Relaxed structures: F-43m AlAs(110) on F-43m GaN(110)

2 cells of AlAs(110) on 3 of GaN(110), with [001] along [1-1-2]; the film is strained by −2.8% and −2.8% in the plane and +1.9% along its normal. The learned potential PET-MAD placed the film on the substrate, for up to three pairs of terminations. DFT then relaxed up to 6 Å on each side of the interface, with the rest of the substrate held and the rest of the film rigid, and the same atoms of each slab alone.

The strained slab of F-43m AlAs(110) alone (18 Al and 18 As atoms), relaxed in r2SCAN+rVV10:
36
Lattice="3.1795 4.4965 0 -6.359 4.4965 0 0 0 30.24" pbc="T T F"
As 0.862 5.903 6.696
As -2.317 8.152 6.696
Al 1.767 3.811 7.402
Al -1.412 6.059 7.402
Al -1.671 2.318 8.889
Al -4.851 4.566 8.889
As 0.746 2.364 9.026
As -2.434 4.613 9.026
As 0.767 5.765 11.005
As -2.413 8.014 11.005
Al 1.529 3.471 11.061
Al -1.65 5.72 11.061
Al -1.66 2.333 13.076
As 0.749 2.367 13.076
Al -4.84 4.582 13.076
As -2.431 4.615 13.076
Al 1.519 3.457 15.118
Al -1.66 5.706 15.118
As 0.749 5.739 15.117
As -2.431 7.987 15.117
Al -1.66 2.333 17.159
As 0.749 2.367 17.159
Al -4.84 4.582 17.159
As -2.431 4.615 17.159
Al 1.532 3.474 19.17
Al -1.647 5.722 19.17
As 0.767 5.765 19.222
As -2.412 8.013 19.222
As 0.75 2.365 21.198
As -2.429 4.614 21.198
Al -1.667 2.319 21.341
Al -4.846 4.567 21.341
Al 1.777 3.827 22.812
Al -1.402 6.075 22.812
As 0.865 5.907 23.525
As -2.314 8.156 23.525
